Relaxed structures from a DFT study of Li on Ga's site next to N on O's site in Ga2O3 (C2/m)

They can include metastable forms and reference structures, such as a clean host or a free molecule. Learned potentials proposed many of the starting structures, and made any amorphous part.

A periodic cell (Ga67LiNO101, charge +1, net moment 2 μB), relaxed in DD-r2SCAN (26.5% exact exchange):
170
Lattice="-3.3153 -4.5262 -11.2031 -1.3831 -12.0698 5.6015 -10.7797 6.0349 -5.6015" pbc="T T T"
Ga -13.491 1.499 -15.139
O -12.956 -4.516 -13.4
O -12.944 -1.51 -13.409
O -12.949 1.497 -13.409
Ga -10.093 -3.04 -12.841
Ga -10.083 -0.028 -12.835
O -9.113 -4.548 -12.554
O -9.103 -1.533 -12.55
Ga -13.29 -0.008 -12.252
Ga -13.285 -6.022 -12.243
Ga -13.292 -3.016 -12.244
O -11.441 -6.021 -11.562
O -5.345 -4.53 -11.558
O -11.421 -3.018 -11.557
O -11.416 -0.008 -11.57
O -13.463 -4.519 -10.853
O -13.449 -7.567 -10.834
O -7.39 -6.043 -10.84
O -7.384 -3.037 -10.83
O -13.457 -1.503 -10.85
Ga -11.795 -10.538 -10.179
Ga -5.534 -6.061 -10.177
Ga -11.582 -4.53 -10.157
Ga -11.585 -1.518 -10.165
Ga -11.58 1.506 -10.17
Ga -11.581 -7.514 -10.115
Ga -5.515 -3.036 -10.149
O -9.785 -7.508 -9.799
O -3.641 -6.058 -9.837
O -9.695 -4.55 -9.804
O -9.69 -1.526 -9.829
O -9.671 1.504 -9.84
Ga -8.73 -6.113 -9.541
Ga -8.718 -3.046 -9.545
Ga -8.73 -0.021 -9.5
O -9.173 -10.299 -9.36
O -11.811 -12.02 -9.024
O -11.935 -9.09 -8.995
O -5.881 -7.563 -9.013
O -12.017 -6.008 -8.989
O -5.845 -4.544 -9.009
O -11.936 -3.016 -9.007
O -5.85 -1.526 -8.987
O -11.893 -0.002 -9.022
O -11.9 3.018 -9.029
N -8.615 -9.638 -8.439
O -8.267 -6.048 -7.755
O -8.229 -3.004 -7.79
O -8.226 0.01 -7.763
O -8.222 -12.157 -7.686
Ga -5.42 -13.573 -7.252
Ga -5.378 -10.57 -7.268
Ga -5.394 -7.547 -7.271
Ga -11.484 -6.031 -7.258
Ga -5.399 -4.536 -7.25
Ga -11.463 -3.019 -7.251
Ga -11.434 0 -7.26
Ga -11.454 3.02 -7.264
Ga -11.455 -9.076 -7.245
Ga -5.386 -1.518 -7.229
O -4.408 -12.08 -6.958
O -4.414 -9.053 -6.965
O -10.476 -7.555 -6.981
O -4.415 -6.045 -6.956
O -10.482 -4.533 -6.951
O -4.406 -3.032 -6.96
O -10.46 -1.518 -6.969
O -10.455 1.517 -6.978
O -10.477 4.537 -6.994
O -10.483 -10.592 -6.917
Ga -8.588 -4.486 -6.656
Ga -8.598 -13.675 -6.598
Ga -2.504 -3.024 -6.65
Ga -8.579 -1.499 -6.625
Ga -8.572 1.523 -6.622
Ga -8.639 -10.711 -6.483
Ga -8.675 -7.386 -6.478
O -6.758 -10.525 -6.011
O -12.788 -9.058 -5.969
O -6.78 -7.588 -6.018
O -12.798 -6.041 -5.957
O -6.729 -4.543 -5.957
O -6.7 1.542 -5.954
O -6.721 -13.591 -5.929
O -6.717 -1.503 -5.942
O -8.787 -9.045 -5.347
O -2.666 -4.532 -5.275
O -8.761 -12.105 -5.168
O -8.777 -6.003 -5.178
O -8.751 -3.013 -5.241
O -2.679 -1.515 -5.248
O -8.745 0.019 -5.224
O -8.743 3.043 -5.237
Ga -6.86 -9.053 -4.594
Ga -12.969 -7.542 -4.571
Ga -6.881 -6.017 -4.556
Ga -6.886 -2.997 -4.562
Ga -6.835 3.038 -4.571
Ga -6.874 -12.108 -4.521
Ga -6.885 0.006 -4.537
O -4.986 -9.052 -4.255
O -11.054 -7.54 -4.256
O -5.008 -6.043 -4.252
O -5.003 -3.019 -4.255
O -11.101 1.506 -4.252
O -5.011 -15.074 -4.233
O -4.989 -12.065 -4.244
O -11.085 -4.506 -4.218
O -11.051 -1.516 -4.227
O -4.991 0.002 -4.247
Ga -4.006 -13.578 -3.951
Ga -3.993 -10.559 -3.952
Ga -10.087 -9.054 -3.959
Ga -4.002 -7.543 -3.96
Ga -4.01 -4.528 -4.014
Ga -4.011 -1.513 -3.961
Ga -10.098 0.014 -3.957
Ga -10.105 3.005 -3.968
Ga -10.129 -6.014 -3.9
Ga -10.067 -3.016 -3.94
O -7.229 -10.55 -3.44
O -7.215 -7.542 -3.425
O -7.253 -4.523 -3.427
O -7.216 -1.511 -3.386
O -7.186 1.54 -3.412
O -3.506 -4.54 -2.289
O -3.559 -13.582 -2.189
O -3.571 -10.554 -2.186
O -9.6 -9.04 -2.204
O -3.587 -7.531 -2.193
O -9.626 -6.019 -2.16
O -9.61 -3.024 -2.176
O -3.574 -1.537 -2.199
O -3.557 1.462 -2.184
Ga -6.776 -10.556 -1.667
Ga -6.841 -4.548 -1.684
Ga -6.767 -7.532 -1.645
Ga -6.768 -1.543 -1.614
O -5.796 -12.066 -1.376
O -5.8 -9.046 -1.367
O -11.893 -4.518 -1.374
O -5.811 -3.08 -1.321
O -5.824 -6.013 -1.239
Ga -3.847 -5.993 -1.065
Ga -3.843 -3.068 -1.076
Ga -3.898 -12.069 -1.039
Ga -3.898 -9.046 -1.044
Ga -9.989 -7.551 -1.047
Ga -10.015 -4.503 -1.028
Ga -3.907 -0.053 -1.023
O -2.014 -9.063 -0.363
O -1.967 -6.089 -0.379
O -1.981 -2.975 -0.379
O -8.092 -7.496 -0.329
O -8.099 -4.591 -0.313
O -3.949 -4.527 0.192
O -4.032 -7.55 0.342
O -4.065 -10.563 0.358
O -10.238 -6.042 0.356
Li -5.667 -4.324 0.605
Ga -2.2 -10.554 1.04
Ga -2.141 -7.543 1
Ga -2.247 -4.535 1.026
O -6.308 -8.991 1.385
Ga -5.39 -10.566 1.653
Ga -5.168 -7.607 1.742
O -2.523 -12.071 2.185
O -2.566 -9.035 2.186
O -2.538 -6.06 2.181
Ga -2.096 -12.071 3.955

A periodic cell (Ga67LiNO101, charge +3), relaxed in r2SCAN:
170
Lattice="-3.3555 -4.5596 -11.2827 -1.3864 -12.1589 5.6413 -10.8701 6.0794 -5.6413" pbc="T T T"
N -12.997 0.6 -15.168
O -13.024 1.194 -14.054
O -13.043 -4.552 -13.5
O -13.051 -1.545 -13.424
Ga -10.219 -3.032 -12.953
Ga -10.136 0 -12.946
O -9.233 -4.552 -12.667
O -9.189 -1.534 -12.658
Ga -13.413 -6.054 -12.332
Ga -13.417 -3.09 -12.297
Ga -13.438 -0.118 -12.191
O -11.548 0.05 -11.712
O -11.541 -6.096 -11.625
O -5.421 -4.623 -11.629
O -11.537 -3.03 -11.626
O -13.578 -7.632 -10.948
O -7.574 -6.082 -10.915
O -13.586 -4.569 -10.921
O -7.44 -3.077 -10.918
O -13.584 -1.535 -10.882
O -13.913 -10.949 -10.485
Ga -5.804 -6.066 -10.295
Ga -5.551 -2.98 -10.31
Ga -11.648 1.52 -10.266
Ga -11.494 -10.642 -10.2
Ga -11.736 -7.615 -10.215
Ga -11.716 -4.572 -10.212
Ga -11.674 -1.556 -10.204
O -9.823 -7.641 -9.907
O -9.823 -4.547 -9.898
O -9.774 -1.527 -9.923
O -9.761 1.503 -9.944
Ga -8.719 -9.088 -9.615
Ga -8.906 -6.089 -9.591
Ga -8.788 -3.05 -9.625
Ga -8.761 -0.017 -9.639
O -11.946 -12.164 -9.101
O -12.037 -9.178 -9.091
O -5.772 -7.539 -9.107
O -12.064 -6.103 -9.057
O -5.702 -4.612 -9.067
O -12.068 -3.051 -9.064
O -5.963 -1.515 -9.087
O -12.04 0.01 -9.122
O -12.029 3.035 -9.091
Li -3.85 -4.084 -8.738
O -8.314 -6.077 -7.85
O -8.291 -3.085 -7.858
O -8.3 -0.031 -7.867
O -8.293 -12.147 -7.849
O -8.263 -9.094 -7.849
Ga -5.447 -13.666 -7.302
Ga -5.439 -10.635 -7.315
Ga -11.566 -9.121 -7.313
Ga -5.421 -7.602 -7.3
Ga -11.593 -6.096 -7.281
Ga -11.58 -3.045 -7.299
Ga -5.444 -1.541 -7.339
Ga -11.553 -0.007 -7.341
Ga -11.576 3.025 -7.307
Ga -5.558 -4.618 -7.214
O -4.395 -6.058 -7.098
O -4.404 -3.125 -7.139
O -10.566 -1.53 -7.052
O -4.44 -12.153 -7.029
O -10.553 -10.626 -7.035
O -4.44 -9.117 -7.015
O -10.583 -7.608 -7.004
O -10.602 -4.575 -7.008
O -10.564 1.515 -7.045
O -10.587 4.525 -6.85
Ga -8.669 -13.663 -6.707
Ga -8.639 -10.629 -6.699
Ga -8.66 -7.598 -6.681
Ga -8.717 -4.571 -6.677
Ga -8.65 -1.549 -6.717
Ga -8.647 1.464 -6.723
Ga -2.588 -2.864 -6.479
O -6.808 -13.653 -6.039
O -6.763 -10.632 -6.004
O -12.944 -9.15 -6.039
O -6.758 -7.571 -6.004
O -12.92 -6.108 -5.967
O -6.83 -4.579 -5.95
O -6.757 -1.555 -6.015
O -6.751 1.514 -6.013
O -2.73 -4.544 -5.4
O -8.828 -12.153 -5.303
O -8.811 -9.111 -5.304
O -8.854 -6.093 -5.26
O -8.839 -3.039 -5.304
O -8.818 -0.009 -5.303
O -8.765 3.011 -5.345
O -2.726 -1.476 -5.196
Ga -6.935 -12.156 -4.598
Ga -6.933 -9.128 -4.595
Ga -6.966 -6.096 -4.565
Ga -6.973 -3.036 -4.571
Ga -6.951 0.005 -4.605
Ga -6.863 3.023 -4.633
Ga -13.06 -7.558 -4.527
O -5.101 -15.157 -4.413
O -5.028 -12.18 -4.256
O -5.035 -9.127 -4.259
O -5.028 -6.081 -4.309
O -5.033 -3.051 -4.332
O -11.157 -1.486 -4.295
O -5.057 0.025 -4.256
O -11.074 1.608 -4.281
O -11.159 -7.612 -4.215
O -11.157 -4.552 -4.243
Ga -4.078 -13.756 -4.001
Ga -4.058 -10.661 -3.973
Ga -10.154 -9.142 -4.029
Ga -10.181 -6.077 -3.951
Ga -4.049 -4.564 -3.998
Ga -10.184 -3.011 -4.027
Ga -10.153 0.016 -3.994
Ga -4.066 -7.61 -3.942
Ga -4.118 -1.507 -3.936
Ga -9.894 2.963 -3.92
O -7.346 1.554 -3.45
O -7.288 -10.643 -3.44
O -7.306 -7.607 -3.423
O -7.329 -4.571 -3.42
O -7.286 -1.513 -3.443
O -9.672 -9.175 -2.257
O -9.655 -2.974 -2.264
O -3.607 -13.718 -2.187
O -3.564 -10.629 -2.204
O -3.561 -7.588 -2.193
O -3.57 -4.55 -2.233
O -3.632 -1.528 -2.18
O -3.573 1.519 -2.205
O -9.805 -6.085 -2.116
Ga -6.799 -10.658 -1.676
Ga -6.811 -7.603 -1.657
Ga -6.862 -1.521 -1.656
Ga -6.861 -4.586 -1.649
O -5.824 -12.192 -1.368
O -5.83 -9.121 -1.361
O -5.829 -6.078 -1.372
O -11.94 -4.544 -1.391
O -5.886 -3.06 -1.377
Ga -10.055 -4.426 -1.165
Ga -3.918 -12.123 -1.061
Ga -10.041 -7.714 -1.145
Ga -3.978 -3.06 -1.067
Ga -3.979 0.022 -1.069
Ga -3.907 -9.11 -1.039
Ga -3.904 -6.067 -1.048
O -8.204 -7.537 -0.362
O -2.006 -6.037 -0.379
O -8.253 -4.662 -0.353
O -2.04 -2.989 -0.353
O -2.027 -9.119 -0.345
O -4.052 -7.58 0.346
O -4.057 -4.518 0.344
O -4.074 -10.643 0.364
Ga -2.185 -7.578 1.038
Ga -2.135 -4.53 1.012
Ga -2.203 -10.625 1.08
O -6.376 -9.109 1.361
O -6.306 -6.072 1.362
Ga -5.408 -10.642 1.66
Ga -5.35 -7.612 1.665
O -2.553 -9.094 2.207
O -2.506 -6.03 2.18
O -2.518 -12.149 2.271
Ga -2.052 -12.164 4.054

A periodic cell (Ga67LiNO101, charge +2, net moment 1 μB), relaxed in r2SCAN:
170
Lattice="-3.3555 -4.5596 -11.2827 -1.3864 -12.1589 5.6413 -10.8701 6.0794 -5.6413" pbc="T T T"
N -13.08 0.581 -15.203
O -12.94 1.152 -13.987
O -13.052 -4.551 -13.501
O -13.025 -1.573 -13.439
Ga -10.208 -3.046 -12.949
Ga -10.123 -0.016 -12.927
O -9.224 -4.568 -12.658
O -9.177 -1.554 -12.63
Ga -13.416 -6.053 -12.335
Ga -13.413 -3.079 -12.305
Ga -13.384 -0.084 -12.292
O -11.517 0.026 -11.678
O -11.542 -6.094 -11.63
O -5.427 -4.629 -11.631
O -11.527 -3.042 -11.626
O -13.587 -7.621 -10.942
O -7.576 -6.088 -10.918
O -13.586 -4.566 -10.923
O -7.436 -3.08 -10.911
O -13.575 -1.516 -10.912
O -13.743 -10.998 -10.528
Ga -5.804 -6.07 -10.298
Ga -5.557 -2.983 -10.286
Ga -11.646 1.52 -10.262
Ga -11.639 -10.678 -10.17
Ga -11.739 -7.62 -10.215
Ga -11.713 -4.566 -10.219
Ga -11.679 -1.539 -10.222
O -9.827 -7.633 -9.912
O -9.819 -4.544 -9.894
O -9.775 -1.521 -9.908
O -9.757 1.515 -9.925
Ga -8.766 -9.111 -9.627
Ga -8.903 -6.09 -9.59
Ga -8.788 -3.044 -9.621
Ga -8.762 -0.009 -9.632
O -11.895 -12.229 -9.068
O -12.04 -9.152 -9.073
O -5.794 -7.538 -9.105
O -12.057 -6.094 -9.061
O -5.715 -4.615 -9.074
O -12.068 -3.04 -9.071
O -5.975 -1.506 -9.081
O -12.048 0.014 -9.112
O -12.03 3.035 -9.086
Li -3.755 -4.238 -8.842
O -8.313 -12.145 -7.862
O -8.287 -9.1 -7.859
O -8.295 -3.078 -7.853
O -8.303 -0.022 -7.859
O -8.32 -6.077 -7.847
Ga -5.452 -13.665 -7.3
Ga -5.439 -10.63 -7.313
Ga -11.563 -9.122 -7.308
Ga -5.416 -7.595 -7.301
Ga -11.587 -6.093 -7.286
Ga -11.581 -3.041 -7.306
Ga -5.434 -1.545 -7.338
Ga -11.558 -0.008 -7.335
Ga -11.577 3.021 -7.302
Ga -5.529 -4.607 -7.227
O -4.393 -3.119 -7.152
O -4.386 -6.06 -7.114
O -4.447 -12.151 -7.024
O -10.558 -10.63 -7.016
O -4.442 -9.113 -7.015
O -10.58 -7.604 -7
O -10.601 -4.569 -7.009
O -10.568 -1.53 -7.045
O -10.57 1.511 -7.038
O -10.6 4.518 -6.837
Ga -8.664 -13.666 -6.711
Ga -8.646 -10.63 -6.7
Ga -8.662 -7.601 -6.681
Ga -8.712 -4.569 -6.673
Ga -8.651 -1.541 -6.708
Ga -8.646 1.479 -6.712
Ga -2.573 -2.885 -6.516
O -6.814 -13.648 -6.037
O -6.768 -10.629 -6.007
O -12.934 -9.147 -6.031
O -6.76 -7.574 -6.01
O -12.911 -6.104 -5.968
O -6.815 -4.579 -5.962
O -6.751 -1.559 -6.015
O -6.739 1.493 -6.014
O -2.713 -4.547 -5.413
O -8.83 -12.148 -5.3
O -8.813 -9.107 -5.295
O -8.85 -6.088 -5.256
O -8.836 -3.039 -5.298
O -8.816 -0.014 -5.298
O -8.752 2.97 -5.333
O -2.714 -1.491 -5.212
Ga -6.938 -12.155 -4.597
Ga -6.931 -9.125 -4.596
Ga -6.959 -6.096 -4.567
Ga -6.963 -3.046 -4.573
Ga -6.938 -0.009 -4.607
Ga -6.858 2.999 -4.624
Ga -13.056 -7.565 -4.533
O -5.116 -15.148 -4.4
O -5.033 -12.178 -4.252
O -5.028 -9.125 -4.264
O -5.022 -6.086 -4.318
O -5.022 -3.063 -4.338
O -11.155 -1.462 -4.291
O -5.036 0.007 -4.262
O -11.078 1.657 -4.278
O -11.156 -7.604 -4.22
O -11.15 -4.544 -4.245
Ga -4.083 -13.76 -3.995
Ga -4.055 -10.661 -3.974
Ga -10.147 -9.128 -4
Ga -4.043 -7.609 -3.964
Ga -4.031 -4.576 -4.013
Ga -10.186 -2.993 -4.02
Ga -10.159 0.061 -3.996
Ga -10.176 -6.072 -3.937
Ga -4.097 -1.523 -3.944
Ga -9.926 3.077 -3.937
O -7.287 -10.64 -3.44
O -7.298 -7.608 -3.425
O -7.324 -4.576 -3.419
O -7.274 -1.526 -3.443
O -7.301 1.518 -3.447
O -9.673 -2.982 -2.253
O -3.59 -13.709 -2.191
O -3.556 -10.631 -2.206
O -9.689 -9.146 -2.227
O -3.56 -7.588 -2.202
O -3.57 -4.558 -2.239
O -3.632 -1.541 -2.182
O -3.565 1.51 -2.203
O -9.809 -6.086 -2.107
Ga -6.794 -10.662 -1.676
Ga -6.815 -7.612 -1.652
Ga -6.859 -1.532 -1.655
Ga -6.882 -4.599 -1.636
O -5.814 -12.194 -1.374
O -5.819 -9.128 -1.374
O -5.832 -6.083 -1.381
O -11.954 -4.543 -1.39
O -5.892 -3.075 -1.376
Ga -3.908 -12.128 -1.06
Ga -10.048 -7.684 -1.055
Ga -3.913 -6.071 -1.051
Ga -10.072 -4.441 -1.138
Ga -3.986 -3.073 -1.068
Ga -3.973 0.013 -1.067
Ga -3.906 -9.108 -1.042
O -8.18 -7.575 -0.359
O -2.013 -6.038 -0.375
O -2.053 -2.998 -0.354
O -2.027 -9.112 -0.347
O -8.27 -4.656 -0.347
O -4.075 -4.53 0.347
O -4.063 -10.649 0.363
O -4.066 -7.575 0.35
Ga -2.19 -7.572 1.041
Ga -2.14 -4.525 1.017
Ga -2.194 -10.627 1.081
O -6.362 -9.132 1.348
O -6.386 -6.074 1.353
Ga -5.396 -10.655 1.661
Ga -5.401 -7.597 1.651
O -2.546 -9.093 2.205
O -2.504 -6.026 2.183
O -2.513 -12.153 2.271
Ga -2.051 -12.171 4.061

A periodic cell (Ga67LiNO101, charge +1, net moment 2 μB), relaxed in r2SCAN:
170
Lattice="-3.3555 -4.5596 -11.2827 -1.3864 -12.1589 5.6413 -10.8701 6.0794 -5.6413" pbc="T T T"
Ga -13.617 1.51 -15.244
O -13.064 -4.55 -13.495
O -13.051 -1.521 -13.504
O -13.058 1.508 -13.504
Ga -10.189 -3.064 -12.936
Ga -10.178 -0.031 -12.926
O -9.2 -4.583 -12.646
O -9.19 -1.546 -12.642
Ga -13.404 -6.067 -12.331
Ga -13.411 -3.038 -12.333
Ga -13.409 -0.008 -12.341
O -11.543 -6.066 -11.641
O -5.402 -4.564 -11.637
O -11.524 -3.04 -11.637
O -11.521 -0.009 -11.649
O -13.567 -7.621 -10.913
O -7.463 -6.09 -10.919
O -13.582 -4.552 -10.933
O -7.457 -3.061 -10.908
O -13.576 -1.515 -10.93
Ga -11.903 -10.617 -10.249
Ga -11.68 -7.568 -10.188
Ga -5.591 -6.105 -10.248
Ga -11.686 -4.562 -10.229
Ga -5.571 -3.057 -10.22
Ga -11.687 -1.527 -10.236
Ga -11.683 1.518 -10.241
O -9.871 -7.569 -9.857
O -3.682 -6.103 -9.905
O -9.784 -4.582 -9.872
O -9.777 -1.535 -9.898
O -9.76 1.516 -9.906
Ga -8.814 -6.157 -9.609
Ga -8.799 -3.067 -9.61
Ga -8.808 -0.018 -9.568
O -9.23 -10.365 -9.401
O -11.921 -12.112 -9.087
O -12.045 -9.157 -9.059
O -5.949 -7.619 -9.08
O -12.132 -6.051 -9.054
O -5.911 -4.577 -9.074
O -12.049 -3.037 -9.072
O -5.917 -1.536 -9.053
O -12.007 -0.001 -9.087
O -12.015 3.041 -9.093
N -8.667 -9.702 -8.468
O -8.332 -6.094 -7.813
O -8.293 -3.028 -7.846
O -8.29 0.01 -7.819
O -8.284 -12.253 -7.74
Ga -5.472 -13.673 -7.306
Ga -5.429 -10.647 -7.324
Ga -11.553 -9.145 -7.298
Ga -5.446 -7.603 -7.328
Ga -11.583 -6.074 -7.313
Ga -5.45 -4.569 -7.304
Ga -11.56 -3.04 -7.306
Ga -5.437 -1.528 -7.285
Ga -11.53 0 -7.315
Ga -11.551 3.043 -7.318
O -4.451 -12.169 -7.011
O -10.577 -10.673 -6.964
O -4.457 -9.119 -7.017
O -10.569 -7.61 -7.03
O -4.46 -6.09 -7.008
O -10.573 -4.566 -7.002
O -4.45 -3.054 -7.013
O -10.549 -1.529 -7.022
O -10.545 1.529 -7.03
O -10.567 4.571 -7.046
Ga -8.663 -4.521 -6.704
Ga -2.533 -3.046 -6.699
Ga -8.654 -1.51 -6.675
Ga -8.647 1.534 -6.671
Ga -8.675 -13.776 -6.643
Ga -8.711 -10.782 -6.543
Ga -8.751 -7.445 -6.53
O -6.838 -7.644 -6.058
O -6.78 -13.694 -5.968
O -6.814 -10.605 -6.049
O -12.895 -9.125 -6.009
O -12.905 -6.085 -5.998
O -6.787 -4.575 -5.997
O -6.776 -1.514 -5.984
O -6.759 1.552 -5.994
O -8.861 -9.111 -5.384
O -2.695 -4.565 -5.316
O -8.826 -3.035 -5.281
O -2.708 -1.526 -5.288
O -8.82 0.018 -5.265
O -8.818 3.065 -5.277
O -8.836 -12.192 -5.213
O -8.852 -6.047 -5.219
Ga -6.934 -12.195 -4.555
Ga -6.92 -9.12 -4.625
Ga -13.076 -7.598 -4.602
Ga -6.941 -6.063 -4.589
Ga -6.945 -3.02 -4.595
Ga -6.944 0.005 -4.57
Ga -6.893 3.059 -4.604
O -5.055 -15.185 -4.262
O -5.033 -12.155 -4.273
O -5.03 -9.12 -4.283
O -11.147 -7.595 -4.284
O -5.054 -6.088 -4.276
O -5.048 -3.041 -4.282
O -11.14 -1.527 -4.255
O -5.035 0.001 -4.276
O -11.192 1.516 -4.28
O -11.176 -4.539 -4.246
Ga -4.042 -13.678 -3.977
Ga -4.03 -10.638 -3.979
Ga -10.171 -9.12 -3.984
Ga -4.04 -7.599 -3.987
Ga -4.047 -4.561 -4.042
Ga -10.15 -3.039 -3.966
Ga -4.047 -1.525 -3.987
Ga -10.18 0.014 -3.983
Ga -10.189 3.026 -3.994
Ga -10.212 -6.059 -3.926
O -7.299 -10.627 -3.465
O -7.323 -4.557 -3.453
O -7.282 -7.597 -3.448
O -7.285 -1.523 -3.412
O -7.255 1.55 -3.438
O -3.526 -4.573 -2.308
O -3.58 -13.682 -2.205
O -3.592 -10.632 -2.201
O -9.668 -9.107 -2.219
O -3.61 -7.585 -2.209
O -9.693 -6.063 -2.175
O -9.678 -3.046 -2.191
O -3.595 -1.549 -2.214
O -3.578 1.472 -2.198
Ga -6.83 -10.633 -1.681
Ga -6.82 -7.585 -1.658
Ga -6.896 -4.582 -1.7
Ga -6.823 -1.556 -1.63
O -5.842 -12.155 -1.389
O -5.847 -9.111 -1.378
O -11.987 -4.551 -1.387
O -5.858 -3.103 -1.329
O -5.872 -6.055 -1.236
Ga -3.93 -9.113 -1.053
Ga -10.069 -7.607 -1.057
Ga -3.875 -6.035 -1.077
Ga -3.873 -3.091 -1.086
Ga -3.93 -12.158 -1.048
Ga -10.094 -4.536 -1.036
Ga -3.94 -0.053 -1.031
O -2.03 -9.129 -0.364
O -1.981 -6.133 -0.381
O -1.995 -2.998 -0.379
O -8.156 -7.554 -0.33
O -8.161 -4.621 -0.312
O -3.981 -4.561 0.192
O -4.062 -7.604 0.34
O -4.097 -10.641 0.358
O -10.318 -6.086 0.355
Li -5.711 -4.364 0.619
Ga -2.216 -10.633 1.048
Ga -2.153 -7.599 1.007
Ga -2.263 -4.568 1.031
O -6.355 -9.06 1.396
Ga -5.429 -10.646 1.668
Ga -5.197 -7.674 1.758
O -2.55 -12.16 2.201
O -2.593 -9.101 2.2
O -2.563 -6.105 2.194
Ga -2.108 -12.159 3.981
